Relaxed structures from a DFT study of these cases:
- tetraisopropoxohafnium adsorbed on β-Si3N4(0001) with 6.0 OH and 6.0 NH per nm²
- the reaction O-H* + Hf(OiPr)4 → O-Hf(OiPr)3* + iPrOH (Hf(OiPr)4 = tetraisopropoxohafnium) on β-Si3N4(0001) with 6.0 OH and 6.0 NH per nm²
- the reaction N-H* + Hf(OiPr)4 → N-Hf(OiPr)3* + iPrOH (Hf(OiPr)4 = tetraisopropoxohafnium) on β-Si3N4(0001) with 6.0 OH and 6.0 NH per nm²

They can include metastable forms and reference structures, such as a clean host or a free molecule. Learned potentials proposed many of the starting structures, and made any amorphous part.

A slab (C12H64HfN60O13Si45), relaxed in r2SCAN+rVV10 with the first 60 atoms held:
195
Lattice="13.1581 0 0 -6.5791 11.3953 0 0 0 30" pbc="T T F"
H 10.907 0.976 6
H 6.859 1.361 6
H 1.971 1.461 6
H 4.328 4.775 6
H 0.28 5.159 6
H 8.55 5.26 6
H -2.251 8.573 6
H 6.859 8.958 6
H 1.971 9.058 6
H 4.546 1.866 6.36
H -0.657 2.727 6.36
H 9.268 3.005 6.359
H -2.033 5.664 6.36
H 5.922 6.525 6.36
H 2.69 6.803 6.359
H 4.546 9.463 6.36
H -0.657 10.323 6.36
H -3.89 10.602 6.359
N 8.772 0 7.197
Si 10.487 0.212 7.197
Si 7.731 1.378 7.197
Si 1.52 2.207 7.197
N -0.203 2.392 7.197
N 4.609 2.426 7.197
N 8.752 2.779 7.197
N 2.193 3.798 7.197
Si 3.908 4.011 7.197
Si 1.152 5.177 7.197
Si 8.099 6.006 7.197
N -1.97 6.225 7.197
N 6.376 6.19 7.197
N 2.173 6.577 7.197
N -4.386 7.597 7.197
Si -2.672 7.809 7.197
Si 7.731 8.975 7.197
Si 1.52 9.804 7.197
N -0.203 9.989 7.197
N 4.609 10.023 7.197
N -4.406 10.375 7.197
N 4.386 0 8.649
N 10.985 1.02 8.649
N 1.97 1.372 8.649
N 6.782 1.406 8.649
Si 5.059 1.591 8.649
Si -1.152 2.42 8.649
Si 9.251 3.586 8.649
N -2.193 3.798 8.649
N 4.406 4.818 8.649
N 0.203 5.205 8.649
N 8.549 5.171 8.649
Si -1.52 5.39 8.649
Si 5.427 6.218 8.649
Si 2.672 7.384 8.649
N 4.386 7.597 8.649
N -2.173 8.617 8.649
N 1.97 8.969 8.649
N 6.782 9.003 8.649
Si 5.059 9.188 8.649
Si -1.152 10.017 8.649
Si -3.908 11.183 8.649
Si 10.487 0.202 10.103
Si 7.737 1.392 10.097
Si 1.509 2.21 10.099
N -0.219 2.391 10.103
N 4.616 2.411 10.099
N 8.764 2.79 10.096
N 2.194 3.801 10.118
Si 3.914 3.997 10.098
Si 1.16 5.188 10.101
Si 8.085 6.008 10.097
N -1.963 6.206 10.103
N 6.359 6.196 10.099
N 2.191 6.586 10.099
N -4.387 7.597 10.116
Si -2.667 7.793 10.1
Si 7.741 8.988 10.097
Si 1.501 9.806 10.089
N -0.224 9.99 10.1
N 4.615 10.01 10.103
N -4.397 10.391 10.1
N 2.188 11.394 10.118
N 1.975 1.395 11.545
N 6.796 1.431 11.547
N 4.417 4.796 11.55
N 8.525 5.173 11.546
N 1.951 8.966 11.534
N 6.801 9.023 11.549
N 10.969 1.005 11.56
Si 5.075 1.585 11.563
Si -1.158 2.399 11.571
Si 9.251 3.603 11.556
N 0.225 5.231 11.556
Si -1.496 5.379 11.567
Si 5.42 6.203 11.563
Si 2.674 7.395 11.558
N -2.174 8.591 11.554
Si 5.082 9.189 11.566
Si -1.176 10 11.562
Si -3.916 11.21 11.561
N 4.382 0 11.657
N -2.19 3.796 11.654
N 4.392 7.598 11.666
N -0.149 2.372 12.939
N -0.173 10.001 12.942
Si 10.464 0.226 13.019
Si 7.726 1.362 13.012
Si 1.536 2.22 13.019
N 4.575 2.443 12.973
N 8.764 2.729 12.957
Si 3.896 4.019 13.017
Si 1.143 5.152 13.033
Si 8.124 6.015 13.013
N -2.001 6.239 12.974
N 6.418 6.215 12.97
N 2.183 6.54 12.981
Si -2.674 7.814 13.026
Si 7.741 8.955 13.01
Si 1.509 9.826 12.964
N 4.571 10.049 12.972
N -4.402 10.336 12.966
N -4.379 7.595 13.139
N 2.177 11.383 13.139
N 2.2 3.804 13.151
H 4.109 1.822 13.635
H 9.534 2.638 13.619
H -2.458 5.616 13.641
H 2.964 6.416 13.629
H 6.116 6.936 13.626
H -3.638 10.266 13.637
H 4.146 9.437 13.666
H -0.525 10.538 13.732
H -0.628 2.559 13.812
H 1.906 7.945 14.053
H 6.032 2.006 14.214
H 8.455 4.228 14.226
H 5.283 5.206 14.218
H 6.044 9.569 14.244
H 1.842 0.463 14.286
O 10.887 1.105 14.336
O 2.065 1.405 14.333
O 6.771 1.385 14.329
O 4.369 4.887 14.317
O 8.64 5.178 14.317
H -0.548 5.786 14.255
O 2.013 8.914 14.25
O 6.758 8.915 14.316
O 0.19 5.163 14.35
O -2.268 8.653 14.362
H -1.343 8.832 14.589
H 10.519 0.628 15.114
H -2.401 10.685 15.661
H 5.274 0.639 16.038
H 2.281 5.353 16.021
H 5.585 10.825 15.986
O 0.125 9.783 16.099
O 3.573 10.463 16.09
O 2.368 7.35 16.398
H 5.23 8.407 16.498
Hf 2.01 9.246 16.525
C -1.83 11.176 16.452
C 4.846 10.522 16.744
C 2.352 6.021 16.887
H -2.084 8.449 16.913
H 4.501 5.896 16.961
C -0.838 10.206 17.073
H 4.042 0.134 17.206
H 0.22 6.023 17.193
C 5.248 9.161 17.286
H 11.12 1.161 17.414
C 3.649 5.727 17.619
C -1.526 8.992 17.678
H 6.26 9.192 17.694
C 11.397 0.19 17.829
C 1.128 5.811 17.761
H 3.673 4.686 17.948
H -0.306 10.737 17.874
H 1.077 4.78 18.116
H -0.789 8.315 18.117
H 4.567 8.851 18.084
H 12.377 0.287 18.301
O 1.887 9.508 18.421
H 3.749 6.373 18.495
H -2.223 9.294 18.463
H 1.166 6.477 18.629
H 4.085 11.312 18.59
H 7.296 0.095 19.737
C 1.612 9.52 19.8
H 0.651 9.008 19.955
H 9.009 0.087 20.177
H 2.782 7.743 20.173
C 1.483 10.952 20.297
H 3.66 9.262 20.419
C 2.697 8.763 20.549
H 1.212 10.967 21.354
H 2.472 8.721 21.616

A slab (H36N60O9Si45), relaxed in r2SCAN+rVV10 with the first 60 atoms held:
150
Lattice="13.1581 0 0 -6.5791 11.3953 0 0 0 30" pbc="T T F"
H 10.907 0.976 6
H 6.859 1.361 6
H 1.971 1.461 6
H 4.328 4.775 6
H 0.28 5.159 6
H 8.55 5.26 6
H -2.251 8.573 6
H 6.859 8.958 6
H 1.971 9.058 6
H 4.546 1.866 6.36
H -0.657 2.727 6.36
H 9.268 3.005 6.359
H -2.033 5.664 6.36
H 5.922 6.525 6.36
H 2.69 6.803 6.359
H 4.546 9.463 6.36
H -0.657 10.323 6.36
H -3.89 10.602 6.359
N 8.772 0 7.197
Si 10.487 0.212 7.197
Si 7.731 1.378 7.197
Si 1.52 2.207 7.197
N -0.203 2.392 7.197
N 4.609 2.426 7.197
N 8.752 2.779 7.197
N 2.193 3.798 7.197
Si 3.908 4.011 7.197
Si 1.152 5.177 7.197
Si 8.099 6.006 7.197
N -1.97 6.225 7.197
N 6.376 6.19 7.197
N 2.173 6.577 7.197
N -4.386 7.597 7.197
Si -2.672 7.809 7.197
Si 7.731 8.975 7.197
Si 1.52 9.804 7.197
N -0.203 9.989 7.197
N 4.609 10.023 7.197
N -4.406 10.375 7.197
N 4.386 0 8.649
N 10.985 1.02 8.649
N 1.97 1.372 8.649
N 6.782 1.406 8.649
Si 5.059 1.591 8.649
Si -1.152 2.42 8.649
Si 9.251 3.586 8.649
N -2.193 3.798 8.649
N 4.406 4.818 8.649
N 0.203 5.205 8.649
N 8.549 5.171 8.649
Si -1.52 5.39 8.649
Si 5.427 6.218 8.649
Si 2.672 7.384 8.649
N 4.386 7.597 8.649
N -2.173 8.617 8.649
N 1.97 8.969 8.649
N 6.782 9.003 8.649
Si 5.059 9.188 8.649
Si -1.152 10.017 8.649
Si -3.908 11.183 8.649
N 8.769 -0.001 10.116
Si 10.488 0.203 10.098
Si 7.739 1.39 10.098
Si 1.503 2.21 10.098
N -0.221 2.397 10.1
N 4.61 2.407 10.099
N 8.762 2.793 10.099
N 2.193 3.798 10.119
Si 3.913 3.996 10.097
Si 1.163 5.192 10.098
Si 8.086 6.007 10.096
N -1.963 6.208 10.101
N 6.361 6.194 10.097
N 2.189 6.591 10.102
N -4.383 7.596 10.12
Si -2.662 7.796 10.098
Si 7.74 8.983 10.099
Si 1.505 9.805 10.101
N -0.221 9.994 10.099
N 4.618 10.01 10.101
N -4.396 10.387 10.101
N 10.967 1.018 11.54
N 1.942 1.375 11.549
N 6.796 1.431 11.548
N 4.417 4.791 11.548
N 8.527 5.175 11.547
N -2.159 8.593 11.549
Si 5.077 1.587 11.563
Si -1.169 2.405 11.561
Si 9.246 3.602 11.563
N 0.224 5.227 11.55
Si -1.495 5.386 11.563
Si 5.414 6.203 11.557
Si 2.67 7.408 11.567
N 1.945 8.974 11.552
N 6.801 9.003 11.556
Si 5.076 9.192 11.568
Si -1.158 10.004 11.565
Si -3.915 11.202 11.563
N -2.192 3.803 11.664
N 4.392 7.597 11.659
N -2.195 11.393 11.665
N 4.589 10.084 12.93
Si 10.469 0.229 13.012
Si 7.727 1.363 13.017
Si 1.533 2.218 13.015
N -0.168 2.419 12.964
N 4.565 2.443 12.968
N 8.75 2.744 12.974
Si 3.89 4.02 13.015
Si 1.156 5.159 13.017
Si 8.121 6.013 13.009
N -2.002 6.243 12.972
N 6.417 6.211 12.962
N 2.181 6.532 12.968
Si -2.676 7.818 13.013
Si 7.735 8.951 13.004
Si 1.554 9.815 13.027
N -0.159 10.019 12.967
N -4.401 10.327 12.975
N 8.769 0.01 13.142
N 2.194 3.797 13.147
N -4.374 7.594 13.148
H 4.098 1.823 13.63
H 9.524 2.639 13.63
H -0.483 3.116 13.637
H -2.466 5.622 13.635
H 2.941 6.461 13.644
H 6.093 6.922 13.615
H -3.616 10.225 13.619
H -0.462 10.733 13.629
H 4.594 9.555 13.794
H 1.861 0.432 14.224
H 6.014 1.964 14.24
H 8.453 4.241 14.248
H 5.277 5.186 14.234
H -1.314 9.013 14.242
O 10.912 1.099 14.322
O 6.743 1.327 14.319
O 2.054 1.38 14.315
H 11.843 1.367 14.279
O 4.358 4.885 14.318
O 0.177 5.12 14.323
O 8.635 5.192 14.324
H -0.546 5.762 14.253
H 1.838 8.044 14.279
O -2.229 8.692 14.319
O 6.713 8.91 14.299
O 2.03 8.991 14.346
H 7.137 8.654 15.124

A slab (C9H56HfN60O12Si45), relaxed in r2SCAN+rVV10 with the first 60 atoms held:
183
Lattice="13.1581 0 0 -6.5791 11.3953 0 0 0 30" pbc="T T F"
H 10.907 0.976 6
H 6.859 1.361 6
H 1.971 1.461 6
H 4.328 4.775 6
H 0.28 5.159 6
H 8.55 5.26 6
H -2.251 8.573 6
H 6.859 8.958 6
H 1.971 9.058 6
H 4.546 1.866 6.36
H -0.657 2.727 6.36
H 9.268 3.005 6.359
H -2.033 5.664 6.36
H 5.922 6.525 6.36
H 2.69 6.803 6.359
H 4.546 9.463 6.36
H -0.657 10.323 6.36
H -3.89 10.602 6.359
N 8.772 0 7.197
Si 10.487 0.212 7.197
Si 7.731 1.378 7.197
Si 1.52 2.207 7.197
N -0.203 2.392 7.197
N 4.609 2.426 7.197
N 8.752 2.779 7.197
N 2.193 3.798 7.197
Si 3.908 4.011 7.197
Si 1.152 5.177 7.197
Si 8.099 6.006 7.197
N -1.97 6.225 7.197
N 6.376 6.19 7.197
N 2.173 6.577 7.197
N -4.386 7.597 7.197
Si -2.672 7.809 7.197
Si 7.731 8.975 7.197
Si 1.52 9.804 7.197
N -0.203 9.989 7.197
N 4.609 10.023 7.197
N -4.406 10.375 7.197
N 4.386 0 8.649
N 10.985 1.02 8.649
N 1.97 1.372 8.649
N 6.782 1.406 8.649
Si 5.059 1.591 8.649
Si -1.152 2.42 8.649
Si 9.251 3.586 8.649
N -2.193 3.798 8.649
N 4.406 4.818 8.649
N 0.203 5.205 8.649
N 8.549 5.171 8.649
Si -1.52 5.39 8.649
Si 5.427 6.218 8.649
Si 2.672 7.384 8.649
N 4.386 7.597 8.649
N -2.173 8.617 8.649
N 1.97 8.969 8.649
N 6.782 9.003 8.649
Si 5.059 9.188 8.649
Si -1.152 10.017 8.649
Si -3.908 11.183 8.649
N 8.772 -0.001 10.12
Si 10.489 0.204 10.096
Si 7.736 1.387 10.099
Si 1.512 2.208 10.102
N -0.218 2.387 10.098
N 4.621 2.415 10.099
N 8.755 2.792 10.099
N 2.193 3.798 10.114
Si 3.911 4.002 10.101
Si 1.157 5.184 10.1
Si 8.079 6.008 10.098
N -1.97 6.202 10.1
N 6.355 6.201 10.101
N 2.178 6.591 10.097
N -4.387 7.597 10.126
Si -2.666 7.79 10.097
Si 7.743 8.992 10.098
Si 1.509 9.806 10.095
N -0.217 9.985 10.098
N 4.618 10.014 10.1
N -4.388 10.389 10.102
N 10.972 1.01 11.549
N 1.981 1.387 11.545
N 4.386 4.822 11.542
N 0.21 5.195 11.542
N 1.963 8.979 11.547
N 6.8 1.402 11.554
Si 5.076 1.599 11.568
Si -1.151 2.406 11.566
Si 9.239 3.604 11.559
N 8.517 5.176 11.552
Si -1.502 5.369 11.56
Si 5.402 6.21 11.562
Si 2.66 7.388 11.565
N -2.162 8.583 11.551
N 6.803 9.032 11.553
Si 5.082 9.189 11.558
Si -1.168 9.996 11.552
Si -3.901 11.211 11.562
N 10.955 3.788 11.657
N 4.383 7.611 11.665
N -2.179 11.392 11.66
N -0.134 2.376 12.923
N 4.591 2.496 12.923
N 2.13 6.523 12.925
Si 10.47 0.239 12.999
Si 7.721 1.36 13.012
Si 1.557 2.211 13.028
N 8.744 2.735 12.971
Si 3.885 4.04 13.022
Si 1.134 5.142 13.022
Si 8.107 6.017 13.017
N -2.022 6.227 12.963
N 6.408 6.228 12.962
Si -2.687 7.805 13.014
Si 7.74 8.962 13.016
Si 1.533 9.789 12.999
N -0.172 9.995 12.971
N 4.576 10.054 12.977
N -4.386 10.329 12.964
N 2.192 3.799 13.162
N -4.386 7.597 13.169
N 2.186 11.384 13.154
H 9.527 2.644 13.617
H -2.472 5.6 13.629
H 6.084 6.919 13.636
H 4.085 9.415 13.598
H -3.619 10.256 13.631
H -0.476 10.746 13.59
H 4.662 1.986 13.795
H -0.611 2.574 13.795
H 2.629 6.756 13.774
H -1.279 9.005 14.138
H 5.999 9.579 14.145
H 1.82 0.431 14.248
H 8.417 4.223 14.208
H -0.548 5.802 14.232
O 10.917 1.154 14.289
O 6.723 1.34 14.308
O 4.377 4.86 14.346
H 5.303 5.132 14.258
O 0.18 5.171 14.347
O 8.608 5.17 14.323
O -2.178 8.664 14.313
O 2.031 9 14.341
O 6.74 8.965 14.314
O 2.01 1.375 14.356
H 10.605 0.733 15.114
H 6.976 0.783 15.069
H -2.036 11.028 15.53
H 1.959 6.012 15.996
H 5.738 10.983 16.021
H 5.017 1.23 16.148
Hf 2.085 9.733 16.163
O 3.729 10.776 16.319
C 4.774 0.207 16.431
O 0.516 10.887 16.387
H 3.591 6.215 16.672
H 5.295 8.653 16.755
H -1.29 8.916 16.799
C 2.55 5.988 16.911
C 5.058 10.797 16.862
H 3.872 0.232 17.045
C -0.676 10.942 17.2
H 2.507 4.969 17.3
H 11.496 1.498 17.361
O 2.072 8.29 17.38
C 5.395 9.459 17.485
C -1.055 9.546 17.661
C 11.742 0.552 17.844
H 6.427 9.455 17.839
C 2.012 6.975 17.925
H 6.151 0.167 18.071
H 0.952 6.764 18.116
H 12.758 0.625 18.236
H -0.248 9.085 18.233
H 4.733 9.257 18.331
H -1.942 9.588 18.296
H 11.055 0.397 18.679
H 3.837 7.127 19.058
C 2.774 6.95 19.237
H 2.666 5.974 19.714
H 2.4 7.714 19.92

A slab (C9H56HfN60O12Si45), relaxed in r2SCAN+rVV10 with the first 60 atoms held:
183
Lattice="13.1581 0 0 -6.5791 11.3953 0 0 0 30" pbc="T T F"
H 10.907 0.976 6
H 6.859 1.361 6
H 1.971 1.461 6
H 4.328 4.775 6
H 0.28 5.159 6
H 8.55 5.26 6
H -2.251 8.573 6
H 6.859 8.958 6
H 1.971 9.058 6
H 4.546 1.866 6.36
H -0.657 2.727 6.36
H 9.268 3.005 6.359
H -2.033 5.664 6.36
H 5.922 6.525 6.36
H 2.69 6.803 6.359
H 4.546 9.463 6.36
H -0.657 10.323 6.36
H -3.89 10.602 6.359
N 8.772 0 7.197
Si 10.487 0.212 7.197
Si 7.731 1.378 7.197
Si 1.52 2.207 7.197
N -0.203 2.392 7.197
N 4.609 2.426 7.197
N 8.752 2.779 7.197
N 2.193 3.798 7.197
Si 3.908 4.011 7.197
Si 1.152 5.177 7.197
Si 8.099 6.006 7.197
N -1.97 6.225 7.197
N 6.376 6.19 7.197
N 2.173 6.577 7.197
N -4.386 7.597 7.197
Si -2.672 7.809 7.197
Si 7.731 8.975 7.197
Si 1.52 9.804 7.197
N -0.203 9.989 7.197
N 4.609 10.023 7.197
N -4.406 10.375 7.197
N 4.386 0 8.649
N 10.985 1.02 8.649
N 1.97 1.372 8.649
N 6.782 1.406 8.649
Si 5.059 1.591 8.649
Si -1.152 2.42 8.649
Si 9.251 3.586 8.649
N -2.193 3.798 8.649
N 4.406 4.818 8.649
N 0.203 5.205 8.649
N 8.549 5.171 8.649
Si -1.52 5.39 8.649
Si 5.427 6.218 8.649
Si 2.672 7.384 8.649
N 4.386 7.597 8.649
N -2.173 8.617 8.649
N 1.97 8.969 8.649
N 6.782 9.003 8.649
Si 5.059 9.188 8.649
Si -1.152 10.017 8.649
Si -3.908 11.183 8.649
N 8.768 0.003 10.114
Si 10.486 0.205 10.099
Si 7.737 1.393 10.095
Si 1.511 2.209 10.099
N -0.218 2.389 10.1
N 4.614 2.409 10.097
N 8.76 2.793 10.098
N 2.196 3.799 10.118
Si 3.915 3.998 10.101
Si 1.158 5.184 10.101
Si 8.08 6.008 10.099
N -1.964 6.204 10.102
N 6.356 6.2 10.101
N 2.182 6.588 10.098
N -4.386 7.596 10.124
Si -2.664 7.791 10.099
Si 7.742 8.988 10.097
Si 1.507 9.807 10.097
N -0.22 9.99 10.102
N 4.615 10.014 10.097
N -4.391 10.387 10.099
N 1.975 1.385 11.543
N 6.793 1.431 11.544
N 0.216 5.189 11.547
N 1.955 8.98 11.546
N 6.8 9.028 11.549
N 10.971 1.009 11.554
Si 5.071 1.589 11.561
Si -1.157 2.404 11.567
Si 9.244 3.607 11.559
N 4.422 4.791 11.553
N 8.515 5.175 11.553
Si -1.497 5.372 11.564
Si 5.406 6.209 11.564
Si 2.656 7.395 11.566
N -2.163 8.585 11.553
Si 5.078 9.186 11.554
Si -1.165 9.996 11.563
Si -3.909 11.204 11.559
N 10.959 3.791 11.656
N 4.382 7.605 11.658
N -2.188 11.39 11.663
N -0.148 2.37 12.934
N 2.146 6.51 12.922
Si 10.461 0.228 13.003
Si 7.726 1.363 13.002
Si 1.536 2.208 13.019
N 4.565 2.442 12.969
N 8.753 2.738 12.968
Si 3.888 4.03 13.026
Si 1.143 5.14 13.026
Si 8.11 6.017 13.019
N -2.015 6.232 12.966
N 6.408 6.232 12.97
Si -2.686 7.807 13.018
Si 7.734 8.959 13.014
Si 1.531 9.799 13.007
N -0.174 10.004 12.981
N 4.57 10.048 12.965
N -4.392 10.328 12.966
N 2.178 11.394 13.12
N 2.196 3.786 13.163
N -4.387 7.598 13.162
H 4.082 1.821 13.618
H 9.528 2.644 13.624
H -2.451 5.605 13.641
H 6.098 6.945 13.629
H 4.086 9.411 13.595
H -3.618 10.237 13.624
H -0.462 10.748 13.619
H -0.624 2.578 13.804
H 2.61 6.775 13.782
H 1.852 0.424 14.232
H 6 1.95 14.2
H 8.438 4.224 14.215
H 5.301 5.189 14.212
H -1.292 9.002 14.181
H 5.995 9.57 14.171
O 10.915 1.102 14.32
O 6.747 1.333 14.31
O 2.051 1.37 14.327
O 4.399 4.85 14.34
O 8.615 5.174 14.324
H -0.511 5.81 14.278
O -2.2 8.67 14.32
O 6.735 8.949 14.31
O 2.058 8.986 14.302
O 0.205 5.162 14.361
H 10.639 0.639 15.131
H -1.512 10.652 16.044
H 2.772 5.485 16.148
H 5.871 10.982 16.108
Hf 2.408 9.175 16.226
O 3.919 10.422 16.319
H 5.973 0.602 16.757
O 2.87 7.421 16.77
H 5.839 8.624 16.835
C 5.193 10.681 16.918
H 5.045 5.962 16.987
C -1.186 11.105 16.984
C 2.896 6.034 17.087
H -1.378 8.355 17.067
O 0.851 9.845 17.092
H 11.211 1.318 17.404
H 0.79 5.96 17.538
H -2.078 11.393 17.544
C 5.735 9.424 17.568
C 4.248 5.692 17.68
C -0.359 10.111 17.779
C 11.633 0.439 17.895
H 4.315 4.62 17.874
C 1.74 5.712 18.014
C -1.099 8.808 18.022
H 6.718 9.614 18.003
H 12.608 0.713 18.304
H 1.732 4.647 18.252
H 5.065 9.09 18.366
H 4.401 6.229 18.619
H -0.474 8.107 18.576
H -2.012 8.986 18.594
H 10.976 0.157 18.721
H -0.088 10.562 18.743
H 1.829 6.276 18.945

A slab (H36N60O9Si45), relaxed in r2SCAN+rVV10 with the first 60 atoms held:
150
Lattice="13.1581 0 0 -6.5791 11.3953 0 0 0 30" pbc="T T F"
H 10.907 0.976 6
H 6.859 1.361 6
H 1.971 1.461 6
H 4.328 4.775 6
H 0.28 5.159 6
H 8.55 5.26 6
H -2.251 8.573 6
H 6.859 8.958 6
H 1.971 9.058 6
H 4.546 1.866 6.36
H -0.657 2.727 6.36
H 9.268 3.005 6.359
H -2.033 5.664 6.36
H 5.922 6.525 6.36
H 2.69 6.803 6.359
H 4.546 9.463 6.36
H -0.657 10.323 6.36
H -3.89 10.602 6.359
N 8.772 0 7.197
Si 10.487 0.212 7.197
Si 7.731 1.378 7.197
Si 1.52 2.207 7.197
N -0.203 2.392 7.197
N 4.609 2.426 7.197
N 8.752 2.779 7.197
N 2.193 3.798 7.197
Si 3.908 4.011 7.197
Si 1.152 5.177 7.197
Si 8.099 6.006 7.197
N -1.97 6.225 7.197
N 6.376 6.19 7.197
N 2.173 6.577 7.197
N -4.386 7.597 7.197
Si -2.672 7.809 7.197
Si 7.731 8.975 7.197
Si 1.52 9.804 7.197
N -0.203 9.989 7.197
N 4.609 10.023 7.197
N -4.406 10.375 7.197
N 4.386 0 8.649
N 10.985 1.02 8.649
N 1.97 1.372 8.649
N 6.782 1.406 8.649
Si 5.059 1.591 8.649
Si -1.152 2.42 8.649
Si 9.251 3.586 8.649
N -2.193 3.798 8.649
N 4.406 4.818 8.649
N 0.203 5.205 8.649
N 8.549 5.171 8.649
Si -1.52 5.39 8.649
Si 5.427 6.218 8.649
Si 2.672 7.384 8.649
N 4.386 7.597 8.649
N -2.173 8.617 8.649
N 1.97 8.969 8.649
N 6.782 9.003 8.649
Si 5.059 9.188 8.649
Si -1.152 10.017 8.649
Si -3.908 11.183 8.649
Si 10.484 0.205 10.098
Si 7.737 1.389 10.096
Si 1.509 2.211 10.097
N -0.219 2.392 10.1
N 4.614 2.409 10.099
N 8.758 2.792 10.096
N 2.194 3.801 10.116
Si 3.913 3.997 10.098
Si 1.161 5.192 10.101
Si 8.085 6.008 10.095
N -1.963 6.205 10.102
N 6.361 6.196 10.097
N 2.189 6.591 10.101
N -4.383 7.596 10.122
Si -2.661 7.793 10.098
Si 7.741 8.984 10.099
Si 1.504 9.802 10.101
N -0.221 9.991 10.1
N 4.618 10.014 10.102
N -4.396 10.387 10.101
N 2.187 11.392 10.118
N 10.947 1.027 11.546
N 1.975 1.388 11.54
N 6.794 1.426 11.546
N 4.422 4.791 11.548
N 8.524 5.175 11.545
Si 5.073 1.585 11.561
Si -1.162 2.404 11.564
Si 9.246 3.603 11.555
N 0.223 5.224 11.553
Si -1.495 5.378 11.566
Si 5.414 6.205 11.557
Si 2.67 7.401 11.569
N -2.16 8.588 11.55
N 1.945 8.97 11.552
N 6.8 9.004 11.557
Si 5.076 9.193 11.568
Si -1.16 9.999 11.565
Si -3.913 11.206 11.56
N 10.962 3.798 11.658
N 4.392 7.599 11.661
N -2.192 11.389 11.665
N -0.148 2.375 12.928
N 4.59 10.087 12.933
Si 10.466 0.229 13.001
Si 7.723 1.359 13.01
Si 1.536 2.214 13.011
N 4.574 2.44 12.972
N 8.743 2.743 12.965
Si 3.893 4.018 13.014
Si 1.148 5.145 13.028
Si 8.121 6.013 13.008
N -2.004 6.239 12.971
N 6.416 6.216 12.962
N 2.182 6.522 12.965
Si -2.676 7.813 13.014
Si 7.738 8.955 13.003
Si 1.548 9.805 13.025
N -0.162 10.011 12.969
N -4.4 10.328 12.968
N 2.201 3.793 13.145
N 8.763 0.001 13.151
N -4.376 7.594 13.152
H 4.091 1.821 13.624
H 9.528 2.653 13.608
H -2.448 5.615 13.643
H 2.944 6.446 13.637
H 6.097 6.932 13.612
H -3.622 10.242 13.621
H -0.466 10.726 13.629
H -0.615 2.606 13.796
H 4.597 9.55 13.791
H 6.011 1.959 14.23
H 8.435 4.231 14.223
H 5.282 5.191 14.22
H -1.312 9.003 14.241
H 1.826 0.45 14.258
O 10.928 1.136 14.304
O 6.75 1.333 14.322
O 2.062 1.389 14.32
O 4.367 4.88 14.318
O 0.199 5.149 14.35
O 8.624 5.18 14.321
H -0.526 5.787 14.274
H 1.855 8.034 14.268
O -2.227 8.684 14.323
O 6.72 8.918 14.304
O 2.03 8.985 14.347
H 10.441 0.921 15.104
H 7.163 8.67 15.122
